Relaxed structures: Ibam SiSe2(110) on I4/mmm Bi2O2Se(103)

3 cells of SiSe2(110) on 3 of Bi2O2Se(103), with [1-13] along [3-3-1]; the film is strained by +2.6% and −3.8% in the plane and +0.2% along its normal. The learned potential PET-MAD placed the film on the substrate, for up to three pairs of terminations. DFT then relaxed up to 6 Å on each side of the interface, with the rest of the substrate held and the rest of the film rigid, and the same atoms of each slab alone.

The interface (48 Bi, 48 O, 72 Se and 24 Si atoms), relaxed in r2SCAN+rVV10:
192
Lattice="-5.8267 -8.4443 0 5.8267 -8.4443 0 0 0 56" pbc="T T F"
O -1.971 -10.204 7
O 1.914 -10.204 7
O -0.029 -1.759 7
Bi -1.965 -12.443 7.53
Bi 1.919 -12.443 7.53
Bi -0.023 -3.998 7.53
Se -0.012 -14.897 7.794
Bi -3.964 -9.367 7.834
Bi -0.08 -9.367 7.834
Bi 3.804 -9.367 7.834
Se -1.955 -6.453 7.794
Se 1.93 -6.453 7.794
O -0.02 -11.511 8.339
O -1.963 -3.067 8.339
O 1.922 -3.067 8.339
O -1.952 -12.75 9.724
O 1.933 -12.75 9.724
O -0.009 -4.306 9.724
Bi -3.889 -6.596 10.128
Bi -0.004 -6.596 10.128
Bi 3.88 -6.596 10.128
Se -1.916 -9.255 10.358
Se 1.968 -9.255 10.358
Se 0.026 -0.81 10.358
Bi -0.011 -11.906 10.678
Bi -1.953 -3.462 10.678
Bi 1.931 -3.462 10.678
O -0.008 -14.091 11.146
O -1.95 -5.647 11.146
O 1.934 -5.647 11.146
O -3.885 -7.039 12.509
O 0 -7.039 12.509
O 3.885 -7.039 12.509
Bi -3.884 -9.292 13.045
Bi 0 -9.292 13.045
Bi 3.885 -9.292 13.045
Se -1.942 -11.931 13.212
Se 1.942 -11.931 13.212
Se 0 -3.487 13.212
Bi 0 -14.57 13.38
Bi -1.942 -6.126 13.38
Bi 1.942 -6.126 13.38
O 0 -16.823 13.915
O -1.942 -8.379 13.915
O 1.942 -8.379 13.915
O -3.884 -9.719 15.321
O 0 -9.719 15.321
O 3.885 -9.719 15.321
Bi 0 -11.972 15.857
Bi -1.942 -3.528 15.857
Bi 1.942 -3.528 15.857
Se -3.884 -6.167 16.024
Se 0 -6.167 16.024
Se 3.885 -6.167 16.024
Bi -1.942 -8.806 16.191
Bi 1.942 -8.806 16.191
Bi 0 -0.362 16.191
O -1.942 -11.059 16.727
O 1.942 -11.059 16.727
O 0 -2.615 16.727
O 0 -12.4 18.133
O -1.942 -3.955 18.133
O 1.942 -3.955 18.133
Bi 0 -14.653 18.668
Bi -1.942 -6.208 18.668
Bi 1.942 -6.208 18.668
Se -3.884 -8.848 18.836
Se 0 -8.848 18.836
Se 3.885 -8.848 18.836
Bi -1.942 -11.487 19.003
Bi 1.942 -11.487 19.003
Bi 0 -3.042 19.003
O -1.942 -13.74 19.538
O 1.942 -13.74 19.538
O 0 -5.295 19.538
O 0 -15.08 20.944
O -1.942 -6.636 20.944
O 1.942 -6.636 20.944
Bi -1.942 -8.889 21.48
Bi 1.942 -8.889 21.48
Bi 0 -0.444 21.48
Se 0 -11.528 21.647
Se -1.942 -3.084 21.647
Se 1.942 -3.084 21.647
Bi -3.885 -5.723 21.814
Bi 0 -5.723 21.814
Bi 3.885 -5.723 21.814
O -3.884 -7.976 22.35
O 0 -7.976 22.35
O 3.885 -7.976 22.35
O -1.94 -9.357 23.72
O 1.957 -9.362 23.722
O 0.006 -0.927 23.713
Bi -1.912 -11.535 24.204
Bi 1.988 -11.546 24.222
Bi 0.038 -3.088 24.228
Se -0.084 -14.221 24.504
Se -2.03 -5.77 24.564
Se 1.869 -5.771 24.56
Bi -3.859 -8.411 24.693
Bi 0.041 -8.434 24.724
Bi 3.912 -8.417 24.702
O -3.871 -10.69 25.149
O 0.024 -10.711 25.146
O 3.917 -10.704 25.161
O 2 -11.962 26.529
O -1.924 -11.937 26.505
O 0.054 -3.513 26.541
Bi -1.83 -14.063 27.029
Se 1.998 -8.606 27.048
Bi -3.587 -5.657 27.042
Se -1.982 -8.596 27.052
Bi 0.232 -5.619 27.078
Se 0.014 -0.22 27.108
Bi 0.056 -11.06 27.343
Bi 3.947 -10.962 27.372
Bi -3.826 -10.914 27.359
O 0.026 -13.217 27.833
O -1.842 -4.83 27.935
O 2.028 -4.827 27.959
Se -0.056 -14.902 29.945
Se 0.13 -8.34 29.982
Se -0.185 -3.126 30.527
Se -1.977 -11.551 30.56
Se 1.472 -11.625 31.132
Si -0.332 -13.034 31.176
Si -0.28 -10.161 31.239
Se -2.267 -6.093 31.725
Se 3.521 -8.708 31.79
Si -0.491 -15.781 32
Si -0.436 -7.434 31.982
Si -0.63 -4.599 32.214
Si -0.632 -1.719 32.266
Se -4.716 -8.78 32.739
Se 1.14 -5.949 32.68
Se -0.744 -13.908 33.263
Se -0.703 -9.263 33.305
Se -1.135 -3.188 33.925
Se -3.124 -11.626 35.364
Se 2.703 -8.811 35.364
Se -3.124 -5.996 35.364
Se 0.627 -11.612 36.644
Se -5.2 -8.797 36.644
Se 0.627 -5.983 36.644
Si 2.336 -13.032 37.108
Si -3.49 -10.217 37.108
Si 2.353 -10.216 37.115
Si -3.473 -7.401 37.115
Si 2.336 -7.402 37.108
Si 2.353 -4.587 37.115
Se -1.764 -8.822 37.581
Se 4.063 -6.008 37.581
Se -1.764 -3.193 37.581
Se 1.987 -8.807 38.858
Se -3.84 -5.992 38.858
Se 1.987 -3.178 38.858
Se 0.136 -11.626 40.475
Se 0.136 -5.996 40.475
Se 0.136 -0.367 40.475
Se -1.941 -8.797 41.755
Se 3.886 -5.983 41.755
Se -1.941 -3.168 41.755
Si -0.231 -15.847 42.218
Si -0.214 -13.031 42.226
Si -0.231 -10.217 42.218
Si -0.214 -7.401 42.226
Si -0.231 -4.587 42.218
Si -0.214 -1.772 42.226
Se 1.495 -14.452 42.691
Se 1.495 -8.822 42.691
Se 1.495 -3.193 42.691
Se -0.58 -11.622 43.969
Se 5.246 -8.807 43.969
Se -0.58 -5.992 43.969
Se 3.117 -11.646 45.535
Se -2.71 -8.832 45.535
Se 3.117 -6.017 45.535
Se 0.99 -14.462 46.85
Se 0.99 -8.832 46.85
Se 0.99 -3.203 46.85
Si -3.107 -10.239 47.27
Si 2.724 -10.237 47.27
Si -3.103 -7.423 47.27
Si 2.72 -7.424 47.27
Si -3.107 -4.609 47.27
Si 2.724 -4.608 47.27
Se -1.383 -11.645 47.719
Se 4.444 -8.83 47.719
Se -1.383 -6.016 47.719
Se 2.342 -11.647 49.003
Se -3.485 -8.832 49.003
Se 2.342 -6.017 49.003

The strained slab of Ibam SiSe2(110) alone (48 Se and 24 Si atoms), relaxed in r2SCAN+rVV10:
72
Lattice="-5.8267 -8.4443 0 5.8267 -8.4443 0 0 0 32" pbc="T T F"
Se -0.153 -14.44 6.675
Se -0.153 -8.809 6.677
Se -0.154 -3.18 6.678
Se -2.273 -11.624 7.936
Se 3.553 -8.809 7.937
Se -2.274 -5.995 7.939
Si -0.555 -15.845 8.407
Si -0.555 -13.033 8.405
Si -0.555 -10.216 8.406
Si -0.555 -7.403 8.408
Si -0.556 -4.587 8.409
Si -0.556 -1.773 8.408
Se 1.175 -11.625 8.841
Se -4.652 -8.809 8.843
Se 1.174 -5.995 8.845
Se -0.972 -14.438 10.141
Se -0.972 -8.811 10.141
Se -0.973 -3.179 10.142
Se -3.106 -11.638 11.691
Se 2.721 -8.823 11.691
Se -3.106 -6.008 11.691
Se 0.645 -11.624 12.971
Se -5.182 -8.809 12.971
Se 0.645 -5.995 12.971
Si 2.354 -13.044 13.434
Si -3.472 -10.229 13.434
Si 2.371 -10.228 13.442
Si -3.455 -7.413 13.442
Si 2.354 -7.414 13.434
Si 2.371 -4.598 13.442
Se -1.746 -8.834 13.907
Se 4.08 -6.019 13.907
Se -1.746 -3.205 13.907
Se 2.005 -8.819 15.185
Se -3.822 -6.004 15.185
Se 2.005 -3.189 15.185
Se 0.153 -11.638 16.801
Se 0.153 -6.008 16.801
Se 0.153 -0.378 16.801
Se -1.923 -8.809 18.081
Se 3.904 -5.994 18.081
Se -1.923 -3.18 18.081
Si -0.213 -15.858 18.545
Si -0.213 -10.229 18.545
Si -0.213 -4.599 18.545
Si -0.196 -13.043 18.552
Si -0.196 -7.413 18.552
Si -0.196 -1.784 18.552
Se 1.513 -14.464 19.018
Se 1.513 -8.834 19.018
Se 1.513 -3.205 19.018
Se -0.563 -11.634 20.295
Se 5.264 -8.819 20.295
Se -0.563 -6.004 20.295
Se 3.135 -11.658 21.861
Se -2.692 -8.843 21.861
Se 3.135 -6.029 21.861
Se 1.008 -14.474 23.176
Se 1.008 -8.844 23.176
Se 1.008 -3.215 23.176
Si -3.089 -10.25 23.596
Si 2.742 -10.249 23.597
Si -3.085 -7.434 23.597
Si 2.738 -7.436 23.596
Si -3.089 -4.621 23.596
Si 2.742 -4.62 23.597
Se -1.365 -11.657 24.045
Se 4.462 -8.842 24.045
Se -1.365 -6.028 24.045
Se 2.36 -11.659 25.33
Se -3.467 -8.844 25.33
Se 2.36 -6.029 25.33
